Relaxed structures from a DFT study of interstitial H near the interface of amorphous ZrO2 on amorphous Al2O3

They can include metastable forms and reference structures, such as a clean host or a free molecule. Learned potentials proposed many of the starting structures, and made any amorphous part.

A periodic cell (Al52HO158Zr40, charge +1), relaxed in r2SCAN:
251
Lattice="11 0 0 0 11 0 0 0 23.5601" pbc="T T T"
O 0.678 4.489 0.141
Al 3.277 7.112 0.078
Zr 0.001 6.538 0.162
Zr 4.599 2.24 0.421
Zr 1.092 9.443 0.372
O 9.579 3.075 0.519
O 7.037 7.221 0.538
O 2.29 0.13 0.572
O 3.711 5.388 0.559
Zr 8.097 1.77 0.824
Zr 4.459 9.967 1.039
O 10.059 8.261 1.051
Zr 8.007 8.883 1.065
O 1.62 7.532 1.303
O 4.35 7.753 1.423
O 8.559 10.914 1.446
O 7.423 4.963 1.589
O 0.821 1.914 1.661
O 6.284 9.783 1.776
Zr 5.341 5.778 1.877
O 4.318 1.056 1.993
O 4.986 3.655 2.014
O 10.188 5.833 2.122
Zr 10.972 3.768 2.151
O 0.742 9.79 2.393
O 6.935 1.591 2.617
O 3.314 9.852 2.712
Zr 2.063 0.577 2.758
Zr 10.627 8.039 3.048
O 1.598 4.292 3.056
O 8.491 8.911 3.124
Zr 2.949 7.916 3.25
Zr 8.299 5.332 3.37
O 3.921 6.134 3.38
O 6.646 6.674 3.407
Zr 7.423 10.749 3.436
Zr 5.162 2.365 3.587
O 9.471 3.569 3.577
O 1.227 7.024 3.952
O 3.279 1.587 4.114
O 9.033 0.731 4.235
O 6.948 3.929 4.226
O 9.388 6.942 4.409
O 0.959 0.739 4.465
O 6.067 9.565 4.496
Zr 2.631 4.978 4.574
O 4.399 3.915 4.703
Zr 7.465 7.923 4.906
O 10.915 8.965 4.955
Zr 8.332 2.5 5.055
O 6.446 1.503 5.218
O 3.42 8.402 5.153
Zr 10.401 10.823 5.532
O 1.816 3.391 5.653
O 8.484 9.638 5.671
O 7.516 5.988 5.771
Zr 2.328 1.398 5.969
Zr 5.826 4.729 5.954
Zr 10.965 7.151 6.034
O 1.656 5.911 6.184
Zr 4.764 9.458 6.151
O 4.143 0.427 6.297
O 10.009 1.979 6.289
O 10.248 5.16 6.278
O 4.242 5.965 6.498
O 6.5 8.295 6.716
O 7.642 3.541 6.762
O 1.286 10.858 6.778
O 4.881 3.323 7.232
Zr 0.79 4.124 7.248
Zr 5.761 1.444 7.445
O 1.12 8.095 7.449
Zr 8.608 5.249 7.514
O 9.424 7.3 7.645
Zr 7.814 9.728 7.59
O 9.931 10.473 7.601
O 7.794 0.844 7.652
Zr 2.901 6.911 7.695
O 1.584 2.317 7.927
O 5.829 10.389 7.923
H 6.167 6.445 8.047
O 3.773 8.758 7.979
O 6.4 5.501 8.063
Zr 9.588 1.614 8.27
O 10.036 3.739 8.422
Zr 0.761 9.87 8.468
O 1.573 5.468 8.575
O 3.996 1.032 8.889
Zr 4.99 4.197 9.106
O 6.171 2.459 9.247
O 4.121 6.1 9.447
O 0.034 0.749 9.546
O 8.402 9.274 9.489
Zr 4.329 10.068 9.546
O 8.626 5.585 9.553
Zr 2.243 1.753 9.805
O 3.188 3.672 9.814
O 2.212 10.445 9.826
Zr 9.496 7.455 9.909
O 8.944 2.177 10.131
O 0.07 8.733 10.063
O 5.8 8.497 10.154
O 2.289 7.443 10.323
O 0.807 3.707 10.646
Zr 9.604 4.052 10.637
Zr 2.05 5.396 10.56
O 5.865 10.962 10.669
Zr 5.656 1.888 11.147
O 5.573 4.051 11.109
O 10.705 6.075 11.089
Zr 4.489 7.3 11.123
Zr 7.304 9.613 11.2
Zr 10.19 0.854 11.493
O 3.726 1.597 11.458
O 3.703 9.157 11.468
O 8.481 7.843 11.601
Zr 1.577 8.979 11.611
O 1.303 1.436 11.776
O 8.216 0.351 11.945
O 8.246 4.466 12.141
O 3.264 5.916 12.212
O 6.189 6.577 12.217
O 10.184 2.735 12.292
Al 6.524 4.84 12.303
O 10.948 10.11 12.316
Al 0.896 3.172 12.378
Al 2.758 1.225 12.93
Al 10.793 6.292 12.881
O 6.48 2.118 12.974
O 1.152 7.469 13.033
Al 7.579 7.351 13.134
O 0.725 4.8 13.191
O 6.991 9.104 13.172
O 2.121 10.467 13.408
Al 8.115 1.341 13.545
O 2.235 2.899 13.555
O 9.13 6.311 13.687
O 4.26 0.639 13.836
Al 2.772 6.582 13.825
O 9.823 0.747 13.866
O 6.633 4.637 14.06
O 3.577 8.184 14.126
Al 0.326 10.678 14.083
Al 8.417 4.559 14.162
Al 5.627 1.527 14.442
Al 3.593 10.009 14.437
O 8.649 2.826 14.474
O 7.037 0.46 14.738
O 4.395 5.87 14.667
Al 1.542 4.076 14.854
O 6.792 7.324 14.911
Al 6.864 9.688 14.851
O 0.857 1.195 15.089
Al 10.225 2.123 15.105
Al 4.924 7.538 15.193
Al 5.41 4.622 15.32
O 1.959 5.82 15.261
O 5.19 9.487 15.44
O 10.817 9.635 15.407
O 10.834 3.84 15.476
O 5.217 2.83 15.571
O 8.23 9.174 15.845
O 8.426 5.208 15.976
O 3.049 10.77 15.958
Al 8.202 7.309 16.107
Al 2.185 1.316 16.242
O 2.387 3.175 16.183
O 9.978 7.074 16.392
O 9.631 1.218 16.512
Al 10.237 5.183 16.616
Al 9.319 10.416 16.558
Al 0.054 8.448 16.695
O 4.319 7.361 16.856
Al 2.254 6.238 17.005
O 5.845 4.887 17.075
Al 4.336 10.296 17.184
Al 5.487 2.413 17.34
O 1.622 7.907 17.346
O 5.273 0.74 17.41
O 7.234 2.843 17.544
Al 7.635 4.65 17.514
O 0.708 5.488 17.548
O 7.346 7.15 17.686
Al 8.497 1.65 17.761
O 10.34 9.684 17.826
O 8.016 10.968 17.825
O 2.457 1.527 17.95
Al 2.512 3.371 17.976
Al 5.604 7.622 18.012
O 9.561 4.359 18.111
O 3.178 5.166 18.089
O 5.537 9.349 18.206
O 2.969 10.059 18.404
O 4.383 3.15 18.601
Al 4.888 4.972 18.647
Al 2.123 8.644 18.884
Al 6.894 10.214 18.912
O 1.135 3.529 19.145
Al 0.122 5.034 19.224
O 9.102 2.046 19.34
O 7.588 5.099 19.26
O 5.299 6.58 19.375
Al 10.668 10.359 19.433
Al 2.652 0.488 19.459
Al 7.987 6.933 19.469
O 9.718 6.832 19.665
O 7.643 8.815 19.717
O 0.825 0.616 19.753
Al 8.783 3.823 19.785
O 0.667 8.971 19.85
O 1.102 6.22 20.178
O 3.031 7.898 20.171
O 6.667 0.406 20.282
Al 0.956 2.29 20.395
O 2.71 1.982 20.489
O 5.313 4.42 20.46
Al 3.94 3.197 20.584
Al 10.989 7.535 20.604
O 9.415 10.766 20.581
Al 8.228 1.264 20.728
O 10.223 4.229 20.745
O 3.714 10.615 20.775
Al 2.667 6.291 21.012
O 7.807 3.03 21.077
Al 5.682 6.067 21.188
O 7.245 6.927 21.206
O 2.95 4.51 21.356
Al 7.211 8.668 21.419
Al 3.931 8.862 21.391
Al 5.241 0.269 21.452
O 5.028 2.209 21.606
O 5.629 9.344 21.72
Al 6.339 3.449 21.852
O 4.292 6.937 21.954
O 0.393 2.387 22.101
O 0.036 8.054 22.312
Al 9.484 10.601 22.329
O 8.413 0.981 22.506
Al 10.296 3.833 22.548
O 6.321 5.052 22.616
O 8.363 9.265 22.612
O 1.919 6.337 22.673
O 9.368 5.488 22.95
Al 2.448 4.529 23.122
O 3.072 8.904 23.052
O 0.015 10.937 23.088
O 5.079 0.341 23.235
O 2.713 2.757 23.445
Al 1.227 1.51 23.485
O 6.548 2.69 23.519
Al 7.699 5.694 23.51

A periodic cell (Al52HO158Zr40, charge -1), relaxed in r2SCAN:
251
Lattice="11 0 0 0 11 0 0 0 23.5601" pbc="T T T"
O 0.696 4.507 0.128
Al 3.266 7.134 0.076
Zr 0.013 6.556 0.161
Zr 4.621 2.253 0.422
Zr 1.099 9.461 0.375
O 9.596 3.095 0.508
O 3.714 5.404 0.534
O 7.081 7.246 0.507
O 2.295 0.146 0.559
Zr 8.119 1.778 0.814
O 10.085 8.283 1.047
Zr 4.471 9.98 1.033
Zr 8.023 8.917 1.076
O 1.669 7.547 1.239
O 4.371 7.764 1.403
O 8.607 10.925 1.379
O 7.416 4.971 1.61
O 0.837 1.943 1.653
O 6.298 9.824 1.763
Zr 5.332 5.784 1.873
O 4.321 1.063 1.978
O 4.98 3.659 1.998
O 10.22 5.867 2.105
Zr 10.978 3.812 2.16
O 0.747 9.796 2.383
O 6.93 1.599 2.53
O 3.313 9.86 2.685
Zr 2.059 0.585 2.755
O 1.602 4.325 3.046
Zr 10.62 8.036 3.06
O 8.473 8.939 3.122
Zr 2.966 7.922 3.248
Zr 8.233 5.323 3.445
O 3.924 6.125 3.366
O 6.617 6.713 3.352
Zr 7.383 10.792 3.482
Zr 5.17 2.361 3.585
O 9.462 3.595 3.573
O 1.244 7.06 3.874
O 3.291 1.542 4.11
O 9.076 0.729 4.164
O 6.891 3.89 4.225
O 0.954 0.732 4.449
O 9.357 6.943 4.388
O 6.007 9.544 4.455
Zr 2.637 4.99 4.61
O 4.348 3.853 4.711
Zr 7.413 7.945 4.869
O 6.516 1.354 5.03
Zr 8.329 2.479 5.02
O 10.861 8.944 4.964
O 3.395 8.426 5.146
Zr 10.384 10.825 5.516
O 1.756 3.379 5.6
O 8.417 9.696 5.635
O 7.478 5.95 5.654
Zr 2.319 1.404 5.965
Zr 5.741 4.742 6.013
O 1.52 5.91 6.133
Zr 10.821 7.136 6.081
Zr 4.742 9.468 6.169
O 4.14 0.451 6.33
O 10.018 1.941 6.281
O 10.126 5.146 6.266
O 4.077 5.924 6.362
O 7.703 3.416 6.72
O 6.471 8.307 6.66
O 1.271 10.857 6.758
Zr 0.679 4.087 7.177
O 4.879 3.296 7.271
O 1.035 8.095 7.441
Zr 8.443 5.218 7.522
Zr 5.679 1.459 7.594
Zr 2.791 6.898 7.648
O 9.324 7.317 7.626
Zr 7.774 9.706 7.581
O 9.892 10.466 7.577
O 7.723 0.819 7.698
O 1.616 2.321 7.895
O 6.404 5.325 7.91
O 5.792 10.338 7.949
O 3.719 8.731 7.965
Zr 9.512 1.607 8.261
O 9.984 3.704 8.424
O 1.451 5.404 8.5
Zr 0.736 9.89 8.46
O 4.032 1.01 8.94
Zr 5.169 4.362 9.238
O 6.188 2.496 9.345
O 3.894 6.082 9.33
O 0 0.762 9.511
O 8.604 5.567 9.549
O 8.364 9.279 9.488
Zr 4.311 9.995 9.579
Zr 2.283 1.841 9.794
O 3.228 3.672 9.823
O 2.191 10.425 9.822
Zr 9.446 7.45 9.899
O 10.957 8.802 10.04
O 8.926 2.165 10.149
H 6.026 5.875 10.161
O 2.023 7.412 10.18
O 5.838 8.505 10.158
Zr 2.038 5.411 10.46
O 0.799 3.716 10.631
Zr 9.595 4.045 10.618
O 5.835 10.93 10.725
Zr 4.697 7.107 11.009
O 10.637 6.075 11.098
Zr 5.62 1.871 11.193
Zr 7.313 9.63 11.213
O 5.431 3.962 11.325
O 3.677 8.989 11.366
Zr 10.22 0.846 11.462
O 3.699 1.547 11.465
Zr 1.579 8.913 11.51
O 8.45 7.831 11.603
O 1.299 1.456 11.761
O 8.253 0.336 11.959
O 8.23 4.468 12.146
O 3.254 6.011 12.139
O 10.184 2.732 12.289
Al 6.514 4.843 12.329
O 10.983 10.113 12.305
Al 0.895 3.185 12.361
O 6.183 6.588 12.381
Al 2.746 1.219 12.93
Al 10.792 6.291 12.87
O 6.524 2.076 12.994
O 1.143 7.468 13.029
O 0.716 4.801 13.197
Al 7.606 7.37 13.169
O 7.032 9.12 13.208
O 2.148 10.486 13.417
Al 8.149 1.328 13.549
O 2.238 2.909 13.545
O 9.137 6.317 13.704
O 4.287 0.647 13.834
Al 2.764 6.629 13.77
O 9.845 0.734 13.889
O 6.65 4.606 14.092
Al 0.355 10.668 14.057
Al 8.429 4.55 14.151
O 3.57 8.206 14.17
Al 3.605 10.023 14.439
Al 5.661 1.518 14.45
O 8.68 2.823 14.483
O 4.407 5.862 14.65
O 7.072 0.46 14.782
Al 1.557 4.097 14.831
Al 6.888 9.69 14.879
O 6.806 7.336 14.95
O 0.887 1.199 15.083
Al 10.258 2.121 15.098
O 1.982 5.842 15.234
Al 4.93 7.53 15.182
Al 5.41 4.611 15.32
O 10.848 9.64 15.404
O 10.861 3.84 15.483
O 5.209 9.498 15.463
O 5.23 2.811 15.592
O 8.265 9.174 15.861
O 8.454 5.211 15.98
O 3.091 10.805 15.962
Al 8.227 7.311 16.115
Al 2.213 1.341 16.227
O 2.411 3.198 16.169
O 10.002 7.079 16.4
O 9.678 1.229 16.523
Al 9.356 10.428 16.547
Al 10.266 5.186 16.608
Al 0.078 8.454 16.689
O 4.324 7.345 16.849
Al 2.297 6.254 16.977
O 5.863 4.889 17.072
Al 4.365 10.302 17.18
O 1.645 7.916 17.338
Al 5.516 2.407 17.355
O 5.313 0.732 17.477
O 7.262 2.848 17.544
Al 7.653 4.658 17.506
O 0.746 5.495 17.529
O 7.363 7.154 17.687
Al 8.531 1.66 17.756
O 10.369 9.694 17.822
O 8.043 10.981 17.815
O 2.485 1.547 17.937
Al 2.53 3.39 17.962
Al 5.616 7.617 17.999
O 9.599 4.372 18.113
O 3.203 5.171 18.075
O 5.553 9.339 18.199
O 2.984 10.069 18.389
O 4.407 3.158 18.601
Al 4.909 4.976 18.645
Al 2.142 8.655 18.874
Al 6.903 10.234 18.892
O 1.157 3.538 19.136
Al 0.15 5.046 19.208
O 7.615 5.111 19.246
O 9.139 2.06 19.332
Al 2.677 0.502 19.444
O 5.309 6.583 19.363
Al 10.689 10.37 19.432
Al 8.008 6.954 19.458
O 0.848 0.629 19.735
O 9.739 6.853 19.651
O 7.67 8.843 19.7
Al 8.812 3.84 19.778
O 0.691 8.983 19.845
O 1.129 6.24 20.149
O 3.057 7.914 20.154
O 6.688 0.423 20.265
Al 0.977 2.3 20.389
O 2.73 1.992 20.477
O 5.334 4.435 20.456
Al 3.962 3.206 20.577
Al 0.01 7.546 20.598
O 9.441 10.782 20.577
Al 8.249 1.277 20.712
O 10.248 4.251 20.739
O 3.738 10.63 20.751
O 7.82 3.044 21.048
Al 2.692 6.306 20.996
Al 5.705 6.081 21.187
O 7.257 6.949 21.169
O 2.967 4.521 21.333
Al 5.263 0.285 21.439
Al 7.237 8.685 21.406
Al 3.953 8.875 21.381
O 5.055 2.217 21.581
O 5.652 9.36 21.692
Al 6.363 3.462 21.845
O 4.309 6.949 21.936
O 0.413 2.404 22.089
O 0.04 8.064 22.298
Al 9.49 10.622 22.335
O 8.425 1.006 22.478
Al 10.315 3.853 22.549
O 6.359 5.07 22.603
O 1.929 6.346 22.638
O 8.379 9.281 22.598
O 9.38 5.498 22.944
O 3.094 8.925 23.027
Al 2.46 4.542 23.104
O 0.033 10.956 23.068
O 5.086 0.351 23.217
O 2.736 2.77 23.422
Al 1.241 1.53 23.485
O 6.563 2.704 23.495
Al 7.721 5.696 23.544

A periodic cell (Al52HO158Zr40, net moment 1 μB), relaxed in r2SCAN:
251
Lattice="11 0 0 0 11 0 0 0 23.5601" pbc="T T T"
O 0.698 4.498 0.139
Al 3.277 7.123 0.082
Zr 0.016 6.548 0.162
Zr 4.618 2.243 0.425
Zr 1.108 9.454 0.382
O 9.601 3.083 0.517
O 3.721 5.396 0.549
O 7.077 7.236 0.521
O 2.305 0.139 0.575
Zr 8.121 1.776 0.824
Zr 4.478 9.971 1.042
O 10.092 8.276 1.055
Zr 8.032 8.9 1.073
O 1.662 7.538 1.269
O 4.373 7.759 1.414
O 8.594 10.922 1.422
O 7.433 4.966 1.601
O 0.843 1.929 1.666
O 6.306 9.805 1.768
Zr 5.347 5.777 1.876
O 4.338 1.059 1.992
O 4.996 3.655 2.004
O 10.217 5.853 2.117
Zr 10.996 3.794 2.16
O 0.764 9.791 2.397
O 6.958 1.602 2.592
O 3.333 9.857 2.71
Zr 2.08 0.582 2.766
O 1.614 4.307 3.069
Zr 10.644 8.031 3.062
O 8.495 8.925 3.125
Zr 2.973 7.915 3.25
Zr 8.28 5.326 3.41
O 3.938 6.127 3.374
O 6.643 6.692 3.377
Zr 7.418 10.769 3.462
Zr 5.181 2.37 3.592
O 9.486 3.583 3.574
O 1.256 7.038 3.908
O 3.298 1.576 4.119
O 9.076 0.717 4.204
O 6.934 3.906 4.223
O 9.388 6.943 4.401
O 0.98 0.733 4.471
O 6.05 9.553 4.467
Zr 2.651 4.991 4.609
O 4.392 3.892 4.703
Zr 7.454 7.935 4.881
Zr 8.353 2.485 5.028
O 10.909 8.948 4.968
O 6.49 1.418 5.143
O 3.427 8.388 5.159
Zr 10.413 10.819 5.53
O 1.805 3.393 5.646
O 7.518 5.962 5.699
O 8.472 9.657 5.655
Zr 2.342 1.406 5.978
Zr 5.806 4.75 5.983
Zr 10.885 7.144 6.079
O 1.584 5.916 6.168
Zr 4.771 9.449 6.156
O 4.159 0.422 6.3
O 10.039 1.954 6.285
O 10.181 5.158 6.287
O 4.147 5.916 6.43
O 7.705 3.442 6.721
O 6.5 8.305 6.673
O 1.309 10.855 6.783
O 4.864 3.268 7.214
Zr 0.73 4.118 7.217
Zr 5.761 1.428 7.453
Zr 8.492 5.23 7.534
O 1.091 8.091 7.459
O 9.372 7.319 7.649
Zr 7.817 9.694 7.588
O 9.936 10.454 7.589
O 7.791 0.807 7.657
Zr 2.864 6.906 7.673
O 1.577 2.322 7.92
O 5.829 10.362 7.935
O 6.422 5.305 7.96
O 3.756 8.747 7.976
Zr 9.564 1.611 8.263
O 10.005 3.731 8.434
Zr 0.764 9.876 8.468
O 1.508 5.462 8.55
O 4.005 1.019 8.893
Zr 5.105 4.239 9.062
O 6.19 2.44 9.245
O 4.039 6.065 9.394
O 0.019 0.744 9.534
O 8.408 9.291 9.504
Zr 4.326 10.058 9.549
O 8.607 5.586 9.567
Zr 2.262 1.79 9.793
O 3.215 3.658 9.783
O 2.211 10.437 9.839
H 6.399 6.25 9.939
Zr 9.485 7.454 9.915
O 8.941 2.171 10.138
O 0.067 8.726 10.061
O 5.808 8.519 10.162
O 2.283 7.425 10.303
Zr 2.103 5.356 10.495
O 0.821 3.711 10.646
Zr 9.606 4.054 10.631
O 5.851 10.965 10.697
Zr 5.642 1.901 11.137
O 5.568 4.054 11.118
O 10.67 6.073 11.098
Zr 4.508 7.257 11.063
Zr 7.305 9.628 11.206
Zr 10.201 0.853 11.478
O 3.721 1.604 11.463
O 3.709 9.113 11.461
O 8.458 7.839 11.6
Zr 1.587 8.959 11.588
O 1.302 1.443 11.771
O 8.229 0.352 11.952
O 8.243 4.474 12.148
O 3.269 5.927 12.199
O 10.185 2.736 12.285
Al 6.521 4.848 12.309
O 6.168 6.585 12.274
O 10.958 10.109 12.311
Al 0.896 3.178 12.376
Al 2.755 1.226 12.925
Al 10.796 6.289 12.877
O 6.487 2.117 12.965
O 1.156 7.465 13.034
Al 7.578 7.361 13.144
O 0.708 4.793 13.21
O 7.005 9.115 13.187
O 2.13 10.472 13.406
Al 8.126 1.347 13.537
O 2.237 2.903 13.553
O 9.131 6.321 13.695
O 4.263 0.645 13.837
Al 2.774 6.593 13.809
O 9.83 0.747 13.873
O 6.637 4.63 14.068
Al 0.333 10.677 14.07
Al 8.422 4.563 14.152
O 3.57 8.192 14.153
Al 5.635 1.534 14.431
Al 3.595 10.014 14.437
O 8.661 2.832 14.472
O 7.045 0.472 14.743
O 4.4 5.871 14.671
Al 1.544 4.082 14.848
O 6.795 7.327 14.925
Al 6.873 9.7 14.858
O 0.868 1.196 15.087
Al 10.236 2.124 15.102
Al 4.928 7.54 15.193
Al 5.414 4.624 15.321
O 1.968 5.825 15.254
O 5.2 9.497 15.449
O 10.828 9.638 15.405
O 10.845 3.834 15.491
O 5.225 2.829 15.574
O 8.242 9.179 15.848
O 8.438 5.211 15.976
O 3.062 10.779 15.96
Al 8.213 7.312 16.105
Al 2.196 1.324 16.236
O 2.398 3.182 16.179
O 9.989 7.078 16.395
O 9.646 1.222 16.514
Al 10.249 5.184 16.614
Al 9.335 10.421 16.553
Al 0.066 8.452 16.692
O 4.328 7.364 16.859
Al 2.268 6.242 16.996
O 5.857 4.889 17.075
Al 4.353 10.297 17.178
Al 5.5 2.413 17.34
O 1.634 7.911 17.342
O 5.285 0.741 17.427
O 7.247 2.845 17.542
Al 7.647 4.652 17.511
O 0.721 5.492 17.544
O 7.36 7.156 17.686
Al 8.511 1.654 17.759
O 10.356 9.69 17.824
O 8.029 10.973 17.821
O 2.471 1.533 17.945
Al 2.524 3.376 17.972
Al 5.617 7.625 18.011
O 9.576 4.362 18.111
O 3.191 5.169 18.082
O 5.552 9.35 18.206
O 2.982 10.062 18.398
O 4.397 3.155 18.6
Al 4.9 4.976 18.646
Al 2.138 8.647 18.879
Al 6.909 10.219 18.911
O 1.149 3.533 19.143
Al 0.137 5.04 19.221
O 9.12 2.051 19.336
O 7.604 5.105 19.255
O 5.309 6.582 19.371
Al 10.685 10.364 19.432
Al 2.671 0.492 19.453
Al 8.004 6.94 19.465
O 0.843 0.62 19.75
O 9.737 6.833 19.658
O 7.667 8.825 19.714
Al 8.799 3.83 19.783
O 0.682 8.974 19.845
O 1.123 6.227 20.166
O 3.049 7.906 20.165
O 6.685 0.413 20.277
Al 0.975 2.294 20.395
O 2.729 1.986 20.482
O 5.33 4.426 20.459
Al 3.959 3.201 20.582
Al 0.006 7.538 20.601
O 9.435 10.774 20.58
Al 8.245 1.27 20.724
O 10.239 4.236 20.744
O 3.733 10.621 20.765
Al 2.686 6.298 21.006
O 7.819 3.035 21.066
Al 5.701 6.072 21.189
O 7.259 6.934 21.19
O 2.965 4.514 21.346
Al 5.259 0.275 21.448
Al 7.234 8.673 21.419
Al 3.95 8.867 21.389
O 5.048 2.212 21.598
O 5.649 9.35 21.706
Al 6.357 3.454 21.854
O 4.308 6.942 21.947
O 0.414 2.396 22.099
O 0.043 8.057 22.304
Al 9.5 10.612 22.332
O 8.432 0.994 22.496
Al 10.315 3.842 22.552
O 6.347 5.06 22.614
O 8.383 9.274 22.608
O 1.932 6.341 22.657
O 9.385 5.491 22.949
O 3.092 8.915 23.043
Al 2.464 4.536 23.115
O 0.036 10.946 23.082
O 5.089 0.343 23.228
O 2.734 2.763 23.437
Al 1.244 1.52 23.491
O 6.565 2.692 23.511
Al 7.721 5.693 23.529
